Relaxed structures: amorphous Si55B37Ca8 oxide

A learned potential made each cell by melting and quenching, and DFT then relaxed it at 0 K.

A cell of the glass, with its volume free (B14Ca3O64Si20), relaxed in r2SCAN+rVV10:
101
Lattice="11.3409 0 0 0 11.3409 0 0 0 11.3409" pbc="T T T"
O 0.796 9.358 0.077
O 8.731 1.342 0.195
Si 2.667 1.698 0.376
O 2.669 3.314 0.6
B 1.916 8.85 0.618
O 3.063 9.626 0.597
Si 8.478 4.986 0.652
O 9.249 3.575 0.78
O 9.434 6.215 1.055
O 1.981 7.582 1.131
O 5.675 9.056 1.069
B 8.912 2.295 1.154
O 4.67 4.323 1.321
O 9.992 8.505 1.316
O 7.167 4.977 1.587
O 4.591 7.069 1.73
O 2.41 0.995 1.803
B 3.292 3.989 1.8
B 9.668 7.297 1.846
B 5.623 7.956 1.884
O 2.622 5.274 1.98
Si 3.019 6.806 2.138
Si 5.943 4.185 2.292
O 8.771 1.989 2.496
O 6.284 2.598 2.492
O 6.607 7.816 2.817
O 3.318 3.155 2.964
Si 2.808 1.651 3.227
O 9.612 7.181 3.207
Si 7.513 2.203 3.496
O 2.891 7.517 3.573
O 5.803 4.835 3.798
O 3.915 0.672 3.929
O 1.509 1.624 4.188
O 7.256 0.888 4.379
Si 6.582 8.168 4.389
O 7.613 3.46 4.535
O 6.778 9.732 4.649
Si 9.46 7.656 4.715
B 6.624 4.398 4.825
Si 3.607 8.001 4.93
O 5.196 7.628 5.02
O 3.491 9.602 5.035
O 7.857 7.422 5.121
O 9.761 9.214 5.07
Si 3.847 11.163 5.314
O 0.375 10.927 5.393
Si 6.797 11.144 5.463
Si 1.253 0.926 5.618
O 10.403 6.714 5.646
O 2.803 7.166 6.045
O 5.28 11.303 6.039
O 6.465 4.882 6.091
O 2.686 0.455 6.245
Si 10.687 9.988 6.197
O 0.532 2.003 6.532
O 7.668 11.064 6.812
O 0.098 8.743 6.961
O 8.998 1.716 7.057
Si 10.931 7.203 7.109
O 8.357 4.021 7.236
B 6.931 4.088 7.245
B 9.254 3.019 7.335
O 9.953 10.836 7.325
Ca 7.243 6.905 7.42
B 8.838 0.399 7.52
O 6.214 2.871 7.46
Si 2.371 7.099 7.58
B 0.272 2.67 7.678
O 0.903 6.447 7.711
O 10.51 3.445 7.761
O 9.606 7.07 8.03
O 5.506 8.293 8.008
O 2.781 8.542 8.285
O 6.678 5.066 8.487
O 3.548 6.319 8.496
Ca 6.727 10.183 8.7
O 1.129 2.533 8.761
Si 4.213 7.862 8.794
Si 5.58 2.669 8.934
O 8.456 0.346 9.008
B 9.277 7.916 9.135
O 8.057 8.426 9.111
O 5.543 1.026 9.243
O 4.172 3.296 9.236
B 7.166 4.528 9.663
O 10.697 1.38 9.756
B 0.666 1.74 9.768
O 6.726 3.28 10.014
O 10.303 8.069 10.032
B 4.822 0.483 10.26
Si 9.426 0.564 10.296
O 5.002 10.435 10.321
O 4.377 7.914 10.411
Ca 3.625 4.853 10.468
O 8.001 5.268 10.456
O 1.485 1.268 10.736
O 9.83 10.482 10.932
O 4.084 1.128 11.163
Si 10.546 9.098 11.255
Si 4.494 9.261 11.325

A cell of the glass, with its volume free (B14Ca3O66Si21), relaxed in r2SCAN+rVV10:
104
Lattice="11.2667 0 0 0 11.2667 0 0 0 11.2667" pbc="T T T"
O 10.393 1.921 0.227
O 8.089 2.725 0.231
O 5.976 4.255 0.177
B 4.903 5.087 0.308
Si 6.314 8.595 0.36
O 7.838 9.155 0.422
Si 9.422 9.256 0.692
O 3.292 2.221 0.833
O 6.371 7.026 0.781
O 10.144 7.828 0.808
O 10.874 5.575 0.906
O 8.541 6.077 0.91
B 9.891 6.461 0.894
O 5.45 9.507 1.346
O 4.337 5.19 1.544
B 7.528 6.78 1.468
Si 4.169 10.461 1.454
O 9.809 10.068 2.029
O 2.921 9.673 2.091
O 4.497 0.49 2.388
Si 3.539 1.807 2.397
O 7.628 7.411 2.689
O 2.122 1.408 3.024
Si 4.643 4.598 3.022
O 4.29 3.026 3.132
O 3.482 7.644 3.187
B 2.737 8.829 3.161
O 10.781 0.944 3.27
O 7.768 2.66 3.33
O 0.428 3.455 3.323
Si 9.805 10.955 3.361
O 6.196 4.789 3.489
O 8.247 0.105 3.633
O 8.734 5.271 3.61
Si 0.737 1.964 3.671
Ca 0.041 5.473 3.719
Si 7.6 4.138 3.953
O 3.686 5.41 4.03
B 3.051 6.623 3.998
Si 8.314 6.817 4.013
O 1.843 9.101 4.133
O 9.732 7.581 4.225
Si 7.672 1.403 4.367
O 1.911 6.766 4.746
O 10.213 10.155 4.749
O 6.185 1.231 4.966
O 0.945 1.706 5.293
O 7.321 6.886 5.252
B 1.738 8.189 5.29
Si 10.269 8.636 5.361
O 8.718 1.744 5.643
O 7.822 3.931 5.552
O 3.629 1.222 5.735
O 10.611 5.336 5.838
B 6.16 6.613 5.932
O 5.116 7.479 5.895
O 0.431 8.272 5.899
O 5.16 3.413 6.049
Si 5.11 1.786 6.066
B 8.577 3.027 6.229
O 2.739 8.471 6.289
Si 2.143 1.437 6.402
O 9.171 8.56 6.544
O 6.059 5.498 6.691
Ca 10.622 0.579 6.811
B 5.314 4.406 6.974
Si 4.032 7.969 7.027
B 10.703 5.607 7.057
O 2.306 2.877 7.221
O 1.471 0.378 7.355
O 9.147 3.295 7.415
O 5.603 1.336 7.529
B 8.671 9.08 7.683
O 4.822 9.167 7.802
O 3.705 6.78 8.127
O 7.448 8.693 8.115
O 4.702 4.318 8.204
O 10.805 5.89 8.283
O 9.444 10.083 8.277
O 8.063 1.577 8.633
B 8.537 3.006 8.691
Si 6.514 1.132 8.843
Si 2.294 2.992 8.811
Si 6.088 9.327 8.774
Si 3.837 5.441 9.002
O 10.646 0.508 9.237
O 7.432 3.85 9.151
O 2.42 4.591 9.221
O 6.46 10.83 9.168
B 9.98 10.585 9.443
O 3.271 1.921 9.533
O 0.822 2.711 9.501
O 9.608 3.157 9.716
O 5.957 1.943 10.145
Ca 0.052 4.852 10.117
O 5.736 8.555 10.134
Si 0.173 1.441 10.328
Si 6.837 3.26 10.548
O 4.342 5.728 10.499
O 10.006 10.015 10.652
Si 2.996 1.132 10.929
O 1.422 0.686 10.984
B 9.32 2.613 10.955
O 3.819 11.04 11.225

A cell of the glass, with its volume free (B14Ca3O66Si21), relaxed in r2SCAN+rVV10:
104
Lattice="11.3155 0 0 0 11.3155 0 0 0 11.3155" pbc="T T T"
O 0.883 2.684 0.066
B 0.411 3.994 0.281
O 1.943 7.521 0.427
O 5.029 10.113 0.379
B 5.781 8.963 0.465
O 11.138 0.031 0.627
B 5.385 0.074 0.663
Si 2.263 2.165 0.796
Ca 6.427 3.045 0.788
O 1.35 4.879 0.834
B 2.714 4.721 1.007
O 3.239 3.428 1.114
O 3.527 5.778 1.085
B 2.967 7.109 1.119
O 10.778 8.993 1.463
O 6.531 8.817 1.592
B 10.965 10.328 1.561
O 4.957 0.711 1.807
Si 0.121 0.97 2
O 1.653 1.47 2.124
O 10.318 2.112 2.088
O 3.64 7.869 2.09
O 6.636 6.525 2.232
O 10.757 6.691 2.51
B 6.928 7.848 2.45
O 6.097 4.292 2.734
O 3.042 10.364 2.702
O 7.936 2.862 2.806
O 11.131 10.918 2.842
O 10.02 4.526 2.939
B 5.89 5.63 2.944
Si 11.135 8.241 2.909
Si 4.254 0.034 3.126
Si 9.491 3.021 3.168
Si 2.889 8.807 3.159
B 9.991 5.823 3.289
O 1.339 8.413 3.297
O 7.683 8.244 3.509
B 6.839 3.371 3.711
O 4.975 6.105 3.845
O 3.661 1.26 3.989
O 5.294 10.466 4.036
O 6.023 2.258 4.051
O 10.187 8.7 4.125
O 9.247 6.298 4.331
O 9.891 2.513 4.648
Si 8.858 7.889 4.56
O 3.528 8.664 4.649
O 3.959 3.8 4.687
O 2.348 5.786 4.653
Si 4.599 2.334 4.772
Si 3.929 5.404 4.84
O 7.292 4.078 4.875
Si 4.761 9.522 5.273
O 0.357 4.221 5.454
O 5.825 8.472 5.844
Si 1.38 5.374 5.912
Si 10.438 3.306 5.958
O 8.388 8.264 6.05
O 4.63 1.85 6.321
Si 7.66 4.549 6.364
O 4.34 5.841 6.359
O 7.197 6.096 6.434
O 4.21 10.538 6.417
O 2.153 1.026 6.539
O 0.568 6.631 6.486
O 9.255 4.201 6.601
Si 6.984 7.674 6.666
Si 3.71 0.666 6.938
O 11.018 2.204 7.004
O 2.343 4.812 7.124
Si 0.803 1.101 7.44
B 3.605 5.301 7.387
O 0.099 10.97 7.505
O 6.929 3.849 7.639
B 0.731 9.825 7.914
Si 0.723 7.2 8.025
O 0.024 8.683 7.953
O 2.363 7.513 8.201
O 6.675 7.934 8.22
O 2.083 9.873 8.272
B 2.899 8.747 8.427
O 3.81 0.798 8.56
O 4.251 5.106 8.575
O 6.701 1.496 8.691
O 4.215 8.903 8.745
O 1.253 1.476 8.97
Si 6.83 3.078 9.054
O 0.133 6.311 9.16
Si 5.755 8.833 9.205
B 4.236 3.957 9.289
O 6.45 10.288 9.266
O 3.094 3.225 9.435
Si 2.79 1.627 9.485
Si 7.114 0.354 9.788
O 5.413 3.509 9.853
O 8.631 0.4 10.193
O 7.876 3.268 10.258
Ca 9.887 2.186 10.432
O 5.855 8.145 10.697
O 2.944 1.157 11.046
O 6.205 0.817 11.174
O 10.523 4.352 11.261
Ca 11.294 6.646 11.265

A cell of the glass, with its volume free (B14Ca3O64Si20), relaxed in r2SCAN+rVV10:
101
Lattice="11.1053 0 0 0 11.1053 0 0 0 11.1053" pbc="T T T"
Si 2.282 9.445 0.161
Si 6.897 9.99 0.208
O 3.901 9.51 0.276
B 7.982 5.709 0.62
O 7.306 8.481 0.632
O 4.273 3.328 0.801
O 6.773 6.198 0.998
O 9.078 6.313 1.107
B 10.428 6.379 1.21
O 10.981 7.619 1.191
O 0.08 5.233 1.337
B 6.645 7.529 1.337
O 6.434 10.809 1.505
Si 1.151 1.979 1.599
O 1.669 9.128 1.644
O 0.191 0.715 1.939
O 2.684 1.629 1.994
O 7.843 1.879 2.049
B 0.903 8.053 1.978
Si 3.971 2.595 2.2
B 11.038 4.401 2.413
O 5.832 7.887 2.369
Si 6.657 0.96 2.512
O 0.598 3.224 2.465
O 5.251 1.785 2.781
B 0.241 0.045 3.113
O 4.647 5.59 3.12
O 1.131 7.374 3.14
O 3.519 3.578 3.431
O 10.221 4.848 3.416
O 10.359 10.226 3.381
Si 5.047 7.104 3.525
B 3.572 4.917 3.652
O 3.675 7.904 3.884
O 1.208 0.336 4.036
O 6.781 0.304 4.046
Si 2.26 7.188 4.267
O 2.585 5.579 4.354
B 9.616 4.556 4.593
B 6.959 10.226 4.703
O 5.995 7.011 4.851
O 8.195 9.652 4.854
Si 9.704 10.254 4.863
O 9.435 3.287 5.033
O 9.671 0.685 5.336
O 3.608 0.811 5.305
O 9.128 5.657 5.301
O 5.887 9.586 5.3
Si 2.043 0.641 5.378
Ca 5.418 2.084 5.389
O 1.665 7.818 5.618
O 10.597 9.37 5.868
Si 5.917 8.102 6.025
O 1.365 1.913 6.144
Si 9.28 2.066 6.067
B 9.844 6.157 6.338
O 1.868 10.379 6.33
Si 0.963 9.031 6.435
O 7.736 1.965 6.543
O 5.094 3.748 6.674
O 11.007 5.504 6.686
O 4.473 8.057 6.81
Ca 4.19 10.458 7.047
O 9.468 7.232 7.089
O 7.037 8.075 7.137
O 5.966 0.617 7.201
B 7.206 0.985 7.415
O 10.217 2.234 7.37
Si 0.721 2.272 7.576
B 4.193 7.01 7.716
O 5.162 6.092 7.895
Si 5.442 4.469 8.021
Si 8.334 7.857 8.045
O 0.893 8.568 7.967
O 1.05 3.744 8.181
Si 0.083 5.036 8.24
O 2.997 6.945 8.325
O 8.094 0.482 8.372
O 7.08 4.405 8.355
O 1.207 1.19 8.663
O 8.695 9.285 8.697
O 9.697 4.653 8.792
Si 1.629 7.514 8.955
O 3.715 9.797 9.032
Si 8.209 5.123 9.221
O 0.671 6.213 9.159
O 8.077 6.745 9.203
B 8.286 10.5 9.171
O 4.667 3.948 9.356
O 3.443 1.687 10.008
Si 1.914 1.209 10.119
B 4.465 9.746 10.113
O 5.848 9.886 10.094
Si 4.675 2.711 10.413
O 1.815 8.169 10.393
O 6.066 1.967 10.482
O 8.181 10.72 10.555
O 8.062 4.657 10.804
O 1.691 10.854 10.761
Ca 8.089 2.11 11.005
O 1.062 2.226 11.101

A cell of the glass, with its volume free (B14Ca3O66Si21), relaxed in r2SCAN+rVV10:
104
Lattice="11.0468 0 0 0 11.0468 0 0 0 11.0468" pbc="T T T"
O 10.122 4.179 0.026
B 4.545 8.997 0.01
O 6.221 3.104 0.135
B 0.418 10.081 0.118
O 7.796 5.26 0.206
Si 9.373 5.605 0.318
B 10.035 3.028 0.729
O 10.421 9.452 0.702
O 0.14 2.274 0.885
Si 2.839 4.736 0.852
O 5.434 9.448 0.942
B 2.717 10.357 0.873
Si 8.811 9.582 0.952
O 1.404 10.567 0.968
O 5.86 0.951 1.436
O 8.898 2.633 1.402
O 5.334 6.461 1.363
O 8.536 0.054 1.454
O 1.548 5.081 1.744
O 9.701 6.088 1.816
O 3.526 10.982 1.829
O 8.185 8.501 1.93
O 4.07 4.516 1.96
Si 5.172 10.651 1.977
B 4.912 5.591 2.309
Si 8.825 1.303 2.383
Si 0.46 2.064 2.466
O 1.997 1.719 2.684
B 9.974 6.602 3.039
O 10.315 1.137 3.082
B 2.707 0.618 3.201
O 0.137 3.482 3.247
Si 0.991 4.86 3.245
B 8.118 8.359 3.388
O 7.719 1.485 3.502
O 5.408 10.257 3.509
O 5.194 5.653 3.636
O 2.047 10.508 3.602
O 0.104 6.142 3.69
O 9.304 7.479 3.792
O 6.906 7.67 3.821
O 3.807 1.125 4.005
O 8.238 9.654 4.029
Ca 4.309 3.456 4.267
O 2.24 4.701 4.283
B 6.898 1.986 4.446
O 6.687 3.34 4.498
Si 6.147 6.585 4.668
Si 4.904 0.138 4.758
O 10.723 9.767 4.761
Si 1.123 10.5 4.944
O 6.064 1.164 5.195
Si 9.159 10.154 5.247
O 1.147 0.913 5.517
O 7.037 5.519 5.468
B 1.859 4.267 5.625
O 5.039 7.221 5.701
Ca 10.917 7.578 5.725
O 9.041 0.573 5.789
Ca 10.488 2.257 5.775
B 6.842 4.132 5.77
O 1.844 9.254 5.821
O 0.627 4.236 6.013
O 4.265 10.395 5.995
O 3.036 3.829 6.243
O 9.003 8.956 6.42
O 7.992 3.588 6.456
O 5.535 3.886 6.503
B 4.308 7.085 6.849
Si 3.098 9.581 6.809
Si 4.203 4.287 7.302
O 3.688 8.194 7.373
O 4.096 5.896 7.512
B 8.339 8.882 7.621
O 10.995 7.259 7.834
O 0.005 0.789 7.936
Si 8.58 3.853 7.924
O 2.475 10.494 7.987
O 9.684 2.648 8.066
O 9.279 5.266 8.127
O 7.602 9.977 8.058
O 8.429 7.749 8.364
B 9.906 1.348 8.453
Si 9.733 6.761 8.621
O 3.894 3.437 8.652
Si 1.298 0.236 8.757
O 7.426 3.699 9.041
O 9.116 0.699 9.338
O 1.97 1.591 9.334
Si 7.848 10.735 9.466
Si 3.196 2.513 9.792
O 0.591 10.292 9.838
O 6.629 0.648 9.933
O 5.607 5.385 9.962
O 9.861 6.661 10.265
O 4.887 7.947 10.262
O 4.289 1.5 10.42
Si 6.807 4.365 10.358
O 8.1 9.572 10.547
Si 4.799 6.456 10.844
Si 5.807 1.562 10.966
O 2.653 3.444 10.996
O 3.242 6 10.978
O 3.274 9.523 10.989

A cell of the glass, with its volume free (B14Ca3O66Si21), relaxed in r2SCAN+rVV10:
104
Lattice="11.5207 0 0 0 11.5207 0 0 0 11.5207" pbc="T T T"
O 4.783 2.912 0.027
O 10.282 6.841 0.014
Si 10.244 8.449 0.012
O 2.565 4.382 0.142
O 8.741 9.066 0.255
B 9.352 5.906 0.371
O 3.935 11.281 0.394
Si 3.203 2.933 0.492
O 7.633 2.869 0.873
Ca 6.407 0.655 1.092
Si 5.718 8.257 1.08
O 11.173 9.176 1.08
O 6.654 9.608 1.204
B 8.027 9.824 1.16
O 8.501 6.217 1.373
O 4.203 8.745 1.368
Si 3.577 10.215 1.567
O 1.986 10.085 1.654
O 8.451 10.871 1.88
O 3.074 2.469 2.021
B 6.799 3.17 2.007
O 9.778 1.231 2.141
O 6.211 7.129 2.103
O 6.527 4.525 2.189
O 1.37 7.529 2.176
Si 0.839 9.054 2.158
B 10.842 2.029 2.342
O 10.677 3.414 2.347
Si 7.271 5.93 2.366
O 0.587 1.484 2.492
O 0.036 5.628 2.585
O 6.314 2.152 2.661
B 9.268 0.113 2.795
B 0.136 4.282 2.774
O 4.388 10.853 2.827
B 1.032 6.495 3.009
Si 1.858 2.322 3.08
O 1.29 3.813 3.344
O 0.278 9.429 3.62
O 7.921 5.957 3.852
O 9.371 11.354 4.062
O 1.643 6.332 4.208
O 5.163 8.764 4.308
O 2.716 9.63 4.344
Si 4.245 10.099 4.269
O 2.419 1.647 4.424
B 7.172 5.653 4.956
Si 1.215 9.669 4.958
O 5.939 6.226 5.086
O 4.533 11.163 5.421
Si 5.158 7.589 5.458
Si 2.037 6.948 5.647
B 1.941 1.768 5.704
O 9.853 3.787 5.693
O 0.777 10.961 5.731
O 3.621 7.2 5.762
O 0.812 2.545 5.919
O 7.61 4.747 5.88
O 1.154 8.295 5.855
Ca 10.182 11.063 6.051
B 8.552 3.823 6.178
Si 11.037 3.137 6.64
O 2.705 1.285 6.722
O 5.96 8.286 6.655
Si 3.882 0.153 6.794
O 1.622 5.905 6.809
O 8.159 2.859 7.109
O 10.289 1.799 7.296
O 5.163 0.873 7.491
B 8.946 1.889 7.634
O 10.234 9.436 7.629
O 3.268 10.404 7.599
O 11.342 4.264 7.748
B 6.049 8.141 8.022
Si 0.651 5.631 8.067
O 11.201 6.912 8.317
O 8.456 0.85 8.414
Si 11.215 8.545 8.517
O 5.094 7.252 8.583
O 1.28 8.923 8.602
B 5.118 1.367 8.741
O 6.907 8.829 8.74
Si 2.554 9.832 8.934
O 5.803 2.492 9.084
Ca 8.508 10.026 9.282
O 1.537 5.275 9.373
O 4.108 4.445 9.555
O 4.372 0.726 9.675
B 8.134 1.242 9.763
O 3.693 9.092 9.819
O 2.056 11.043 9.916
O 8.565 2.533 10.011
Si 4.492 7.69 10.007
O 10.581 8.899 10.024
Si 5.357 3.618 10.158
Si 2.853 5.212 10.279
O 6.715 4.422 10.496
O 7.607 0.337 10.573
O 3.362 6.691 10.603
Si 3.143 0.446 10.653
O 2.431 1.814 11.115
Si 8.066 3.663 11.057
O 5.702 7.737 11.085
O 9.261 4.741 11.187
